Relaxed surfaces of CuSbTe (Pbcn)

Miller indices refer to the conventional cell with roughly a = 12.9 Å, b = 7.4 Å, c = 21.4 Å. A slab's termination, or an adsorbate's site, needn't be the most stable one. Unless it was free, the lattice is the bulk crystal's, which may come from another functional.

A (100) slab (24 Cu, 24 Sb and 24 Te atoms), relaxed in r2SCAN:
72
Lattice="7.4613 0 0 0 21.2416 0 0 0 25.3028" pbc="T T F"
Te 2.69 3.204 7.081
Te 7.225 6.657 7.138
Te 2.263 10.277 7.129
Te 4.772 13.825 7.081
Te 0.237 17.278 7.138
Te 5.198 20.898 7.129
Cu 3.03 0.791 7.658
Cu 0.563 4.362 7.687
Cu 1.899 7.861 7.677
Cu 4.431 11.412 7.658
Cu 6.898 14.982 7.687
Cu 5.562 18.481 7.677
Sb 6.383 3.122 9.168
Sb 3.568 6.687 9.174
Sb 6.062 10.213 9.154
Sb 1.078 13.743 9.168
Sb 3.893 17.308 9.174
Sb 1.399 20.834 9.154
Sb 6.112 0.291 9.704
Sb 3.616 3.817 9.66
Sb 6.306 7.382 9.693
Sb 1.35 10.912 9.704
Sb 3.845 14.438 9.66
Sb 1.156 18.003 9.693
Te 2.484 0.343 11.657
Cu 2.353 2.895 11.686
Te 7.448 3.874 11.679
Cu 0.087 6.447 11.705
Te 2.454 7.434 11.664
Cu 2.616 9.983 11.715
Te 4.977 10.964 11.657
Cu 5.108 13.516 11.686
Te 0.013 14.494 11.679
Cu 7.374 17.068 11.705
Te 5.007 18.055 11.664
Cu 4.846 20.603 11.715
Te 6.215 0.343 13.646
Cu 6.084 2.895 13.617
Te 3.717 3.874 13.624
Cu 3.818 6.447 13.598
Te 6.185 7.434 13.639
Cu 6.346 9.983 13.588
Te 1.247 10.964 13.646
Cu 1.378 13.516 13.617
Te 3.744 14.494 13.624
Cu 3.643 17.068 13.598
Te 1.276 18.055 13.639
Cu 1.115 20.603 13.588
Sb 2.381 0.291 15.599
Sb 7.347 3.817 15.643
Sb 2.575 7.382 15.61
Sb 5.08 10.912 15.599
Sb 0.114 14.438 15.643
Sb 4.886 18.003 15.61
Sb 2.653 3.122 16.134
Sb 7.298 6.687 16.129
Sb 2.331 10.213 16.149
Sb 4.809 13.743 16.134
Sb 0.163 17.308 16.129
Sb 5.13 20.834 16.149
Cu 6.761 0.791 17.645
Cu 4.294 4.362 17.616
Cu 5.629 7.861 17.626
Cu 0.7 11.412 17.645
Cu 3.167 14.982 17.616
Cu 1.832 18.481 17.626
Te 6.42 3.204 18.222
Te 3.494 6.657 18.165
Te 5.994 10.277 18.174
Te 1.041 13.825 18.222
Te 3.967 17.278 18.165
Te 1.468 20.898 18.174

A (010) slab (48 Cu, 48 Sb and 48 Te atoms), relaxed in r2SCAN:
144
Lattice="12.9179 0 0 0 21.2416 0 0 0 28.2831" pbc="T T F"
Sb 0.668 11.043 7.106
Sb 12.25 20.819 7.106
Te 3.49 11.091 7.209
Te 8.662 13.735 7.234
Sb 12.823 13.78 7.204
Sb 0.095 18.082 7.204
Te 4.255 18.128 7.234
Te 9.428 20.771 7.209
Cu 3.976 13.399 7.994
Cu 8.942 18.463 7.994
Te 2.135 3.784 8.406
Te 10.783 6.837 8.406
Sb 6.222 14.476 8.409
Sb 6.696 17.386 8.409
Cu 10.764 14.43 8.603
Cu 2.154 17.432 8.603
Sb 6.185 3.976 8.66
Sb 6.733 6.644 8.66
Te 2.043 14.83 8.685
Te 10.875 17.033 8.685
Cu 9.609 12.277 9.031
Cu 3.309 19.586 9.031
Cu 10.539 4.499 9.199
Cu 2.379 6.122 9.199
Cu 8.914 0.422 9.55
Cu 4.004 10.199 9.55
Sb 12.618 3.122 9.651
Sb 0.3 7.499 9.651
Sb 0.136 0.257 9.804
Te 8.607 3.01 9.752
Te 4.311 7.611 9.752
Sb 12.782 10.364 9.804
Te 4.27 0.526 9.852
Cu 4.098 3.132 9.887
Cu 8.82 7.489 9.887
Te 8.648 10.095 9.852
Sb 6.117 11.003 10.772
Sb 6.801 20.86 10.772
Cu 2.297 13.619 10.917
Cu 10.621 18.243 10.917
Cu 10.67 11.185 11.058
Sb 6.738 13.802 11.142
Te 10.69 13.756 11.117
Te 2.228 18.107 11.117
Sb 6.179 18.06 11.142
Cu 2.248 20.677 11.058
Te 2.212 11.077 11.17
Te 10.706 20.786 11.17
Cu 8.788 4.074 12.083
Cu 4.13 6.547 12.083
Sb 0.296 14.505 12.229
Sb 12.622 17.358 12.229
Te 4.224 3.986 12.279
Te 8.694 6.635 12.279
Te 4.244 14.555 12.299
Te 8.673 17.307 12.299
Sb 0.275 3.877 12.353
Sb 12.642 6.743 12.353
Cu 8.71 14.741 12.435
Cu 4.208 17.122 12.435
Sb 6.746 3.17 13.313
Sb 6.172 7.451 13.313
Sb 6.257 0.325 13.536
Te 2.235 0.39 13.462
Cu 10.677 0.563 13.508
Te 10.707 3.119 13.496
Te 2.21 7.501 13.496
Cu 2.241 10.058 13.508
Te 10.683 10.231 13.462
Sb 6.66 10.296 13.536
Cu 2.287 2.94 13.624
Cu 10.631 7.681 13.624
Sb 0.201 10.945 14.747
Cu 4.172 13.56 14.659
Cu 8.746 18.302 14.659
Sb 12.716 20.917 14.747
Te 4.224 11.01 14.821
Cu 8.7 11.184 14.775
Te 8.669 13.74 14.788
Te 4.249 18.122 14.788
Cu 4.218 20.679 14.775
Te 8.694 20.852 14.821
Sb 12.631 13.791 14.97
Sb 0.287 18.071 14.97
Cu 10.667 4.12 15.848
Cu 2.251 6.501 15.848
Sb 6.183 14.498 15.931
Sb 6.734 17.364 15.931
Te 2.214 3.934 15.984
Te 10.703 6.687 15.984
Te 2.235 14.607 16.004
Te 10.683 17.256 16.004
Sb 6.163 3.884 16.054
Sb 6.755 6.737 16.054
Cu 10.589 14.695 16.2
Cu 2.329 17.168 16.2
Te 4.247 0.456 17.113
Sb 12.638 3.182 17.141
Sb 0.279 7.439 17.141
Te 8.67 10.165 17.113
Cu 8.707 0.564 17.225
Te 8.687 3.135 17.167
Te 4.231 7.486 17.167
Cu 4.211 10.056 17.225
Cu 4.162 2.998 17.366
Cu 8.756 7.622 17.366
Sb 0.342 0.382 17.511
Sb 12.576 10.239 17.511
Te 2.189 11.147 18.431
Cu 2.361 13.753 18.396
Cu 10.557 18.109 18.396
Te 10.729 20.715 18.431
Sb 6.323 10.877 18.479
Te 10.77 13.631 18.531
Te 2.148 18.231 18.531
Sb 6.595 20.985 18.479
Sb 6.759 13.742 18.632
Sb 6.159 18.12 18.632
Cu 10.463 11.043 18.733
Cu 2.455 20.819 18.733
Cu 8.838 15.12 19.084
Cu 4.08 16.742 19.084
Cu 9.768 1.656 19.252
Cu 3.15 8.965 19.252
Te 4.416 4.209 19.599
Te 8.502 6.412 19.599
Sb 0.274 14.597 19.624
Sb 12.644 17.265 19.624
Cu 8.612 3.81 19.681
Cu 4.305 6.811 19.681
Sb 0.237 3.855 19.874
Sb 12.681 6.766 19.874
Te 4.324 14.405 19.877
Te 8.594 17.457 19.877
Cu 2.483 2.778 20.289
Cu 10.435 7.842 20.289
Te 10.714 3.114 21.049
Te 2.204 7.507 21.049
Te 2.969 0.47 21.074
Sb 6.554 3.16 21.08
Sb 6.364 7.461 21.08
Te 9.949 10.15 21.074
Sb 5.791 0.423 21.177
Sb 7.126 10.198 21.177

A (001) slab (24 Cu, 24 Sb and 24 Te atoms), relaxed in r2SCAN:
72
Lattice="7.4613 0 0 0 12.9179 0 0 0 33.145" pbc="T T F"
Sb 3.856 6.739 7.026
Sb 0.126 12.638 7.026
Te 0.004 8.742 7.293
Te 3.734 10.634 7.293
Cu 3.649 2.201 7.848
Cu 7.379 4.258 7.848
Sb 4.982 0.093 8.066
Te 1.183 2.122 8.134
Te 4.913 4.337 8.134
Sb 1.252 6.365 8.066
Cu 5.066 8.638 8.233
Cu 1.335 10.738 8.233
Cu 1.058 2.271 10.687
Cu 4.789 4.188 10.687
Te 4.987 8.696 10.813
Te 1.256 10.681 10.813
Sb 1.383 6.746 10.914
Sb 5.113 12.631 10.914
Sb 2.35 0.258 11.587
Sb 6.081 6.201 11.587
Te 6.155 2.241 11.677
Te 2.425 4.218 11.677
Cu 2.643 8.766 11.83
Cu 6.373 10.611 11.83
Cu 6.067 2.259 14.225
Cu 2.336 4.2 14.225
Sb 6.36 6.718 14.418
Te 2.505 8.718 14.388
Te 6.235 10.659 14.388
Sb 2.63 12.659 14.418
Sb 7.346 0.243 15.137
Sb 3.615 6.216 15.137
Te 3.7 2.25 15.202
Te 7.43 4.209 15.202
Cu 0.139 8.721 15.374
Cu 3.87 10.656 15.374
Cu 3.87 2.262 17.771
Cu 0.139 4.197 17.771
Te 7.43 8.709 17.943
Te 3.7 10.668 17.943
Sb 3.615 6.702 18.008
Sb 7.346 12.674 18.008
Sb 2.63 0.259 18.727
Sb 6.36 6.2 18.727
Te 6.235 2.259 18.757
Te 2.505 4.2 18.757
Cu 2.336 8.718 18.92
Cu 6.067 10.659 18.92
Cu 6.373 2.307 21.315
Cu 2.643 4.152 21.315
Te 2.425 8.7 21.468
Te 6.155 10.677 21.468
Sb 6.081 6.717 21.558
Sb 2.35 12.66 21.558
Sb 5.113 0.287 22.232
Sb 1.383 6.172 22.232
Te 1.256 2.237 22.332
Te 4.987 4.222 22.332
Cu 4.789 8.73 22.458
Cu 1.058 10.646 22.458
Cu 1.335 2.179 24.912
Cu 5.066 4.28 24.912
Te 4.913 8.581 25.011
Te 1.183 10.796 25.011
Sb 1.252 6.552 25.079
Sb 4.982 12.824 25.079
Cu 7.379 8.66 25.298
Cu 3.649 10.717 25.298
Te 3.734 2.284 25.852
Te 0.004 4.175 25.852
Sb 0.126 0.28 26.119
Sb 3.856 6.179 26.119

A (011) slab (48 Cu, 48 Sb and 48 Te atoms), relaxed in r2SCAN:
144
Lattice="12.9179 0 0 0 22.5139 0 0 0 28.3565" pbc="T T F"
Sb 0.6 10.346 7.192
Te 3.423 10.275 7.215
Sb 12.899 12.982 8.059
Te 8.683 13.051 8.138
Sb 6.212 2.422 8.191
Sb 5.704 17.408 8.237
Sb 0.287 6.188 8.254
Sb 0.367 21.034 8.294
Te 4.255 21.418 8.432
Te 2.277 2.499 8.465
Te 4.212 6.202 8.483
Te 2.93 17.539 8.524
Cu 3.997 12.188 8.693
Cu 10.746 2.486 9.015
Te 10.792 19.934 9.126
Cu 8.718 21.311 9.067
Sb 12.859 1.16 9.225
Cu 3.977 8.693 9.16
Sb 6.535 20.05 9.202
Te 8.58 1.272 9.289
Sb 6.609 4.996 9.288
Cu 8.791 6.243 9.308
Te 8.591 8.728 9.299
Cu 9.584 11.044 9.349
Cu 4.31 1.26 9.425
Cu 2.194 4.892 9.389
Te 10.909 4.944 9.354
Sb 6.178 13.241 9.442
Cu 2.393 19.922 9.372
Sb 12.785 8.722 9.475
Cu 10.84 13.162 9.579
Te 2.126 13.44 9.807
Cu 2.492 15.907 10.413
Sb 6.058 9.174 10.532
Te 10.847 15.631 10.534
Sb 6.61 15.904 10.549
Cu 10.655 9.3 10.827
Cu 10.34 18.07 10.859
Te 2.209 9.087 11.001
Cu 2.35 11.566 11.51
Te 10.729 11.715 11.738
Cu 10.633 20.309 11.73
Cu 8.709 1.449 11.836
Sb 6.751 11.703 11.793
Sb 0.383 16.275 11.787
Cu 10.636 5.199 11.89
Cu 8.758 16.357 11.933
Te 4.211 1.265 11.992
Te 2.198 4.965 11.974
Sb 6.128 19.921 12.037
Te 2.233 20.038 11.95
Sb 0.283 1.122 12.086
Sb 6.177 4.855 12.112
Te 4.324 16.176 12.166
Sb 12.642 18.96 12.744
Te 10.655 0.081 12.811
Sb 6.701 0.156 12.757
Te 8.706 3.792 12.85
Sb 12.642 3.872 12.779
Te 10.621 7.611 12.797
Te 8.672 18.841 12.799
Cu 2.223 7.363 12.865
Sb 6.608 7.608 12.921
Cu 4.122 3.606 12.975
Sb 0.349 12.044 13.003
Cu 4.141 18.626 12.953
Cu 2.299 22.366 12.987
Te 4.273 12.013 13.159
Cu 8.743 12.223 13.307
Te 8.713 14.693 13.933
Cu 4.27 14.417 14.006
Sb 12.773 14.665 14.132
Sb 0.145 7.848 14.224
Te 4.204 7.821 14.424
Cu 8.648 8.097 14.35
Cu 4.175 10.291 15.049
Te 8.644 10.501 15.198
Cu 10.619 0.148 15.369
Cu 8.777 3.888 15.404
Sb 12.569 10.47 15.353
Sb 6.31 14.905 15.435
Cu 8.796 18.908 15.382
Cu 10.695 15.151 15.492
Te 4.211 18.722 15.507
Te 2.263 22.433 15.546
Sb 0.276 3.553 15.613
Te 4.245 3.672 15.558
Te 2.297 14.903 15.559
Sb 0.276 18.641 15.577
Sb 6.217 22.358 15.599
Te 8.594 6.337 16.191
Sb 6.741 17.659 16.244
Sb 6.79 2.593 16.319
Sb 12.635 21.392 16.271
Te 10.685 2.476 16.406
Cu 4.16 6.157 16.423
Te 10.719 17.549 16.383
Te 8.707 21.249 16.365
Cu 2.282 17.315 16.466
Cu 4.209 21.065 16.521
Cu 2.285 2.205 16.627
Sb 12.535 6.238 16.57
Te 2.188 10.799 16.618
Sb 6.167 10.81 16.564
Cu 10.568 10.948 16.846
Te 10.709 13.427 17.355
Cu 2.578 4.444 17.497
Cu 2.262 13.214 17.529
Sb 6.308 6.61 17.807
Te 2.07 6.882 17.822
Sb 6.859 13.339 17.825
Cu 10.425 6.607 17.944
Te 10.792 9.073 18.549
Cu 2.078 9.352 18.777
Sb 6.74 9.273 18.915
Sb 0.133 13.792 18.881
Cu 8.608 21.254 18.932
Cu 10.525 2.592 18.985
Cu 3.334 11.47 19.008
Cu 4.127 16.271 19.048
Te 2.009 17.569 19.003
Cu 10.724 17.622 18.967
Te 4.327 13.786 19.058
Sb 6.308 17.518 19.068
Te 4.338 21.242 19.068
Sb 0.059 21.354 19.132
Sb 6.382 2.464 19.155
Te 2.126 2.58 19.23
Cu 8.941 13.821 19.197
Cu 4.2 1.203 19.289
Cu 2.172 20.028 19.341
Cu 8.921 10.325 19.663
Te 9.988 4.975 19.832
Te 8.663 1.096 19.925
Te 8.706 16.312 19.873
Te 10.641 20.015 19.891
Sb 12.55 1.48 20.062
Sb 7.213 5.106 20.119
Sb 12.631 16.326 20.102
Te 4.235 9.463 20.219
Sb 6.706 20.092 20.165
Sb 0.019 9.532 20.298
Te 9.495 12.239 21.142
Sb 12.318 12.168 21.164
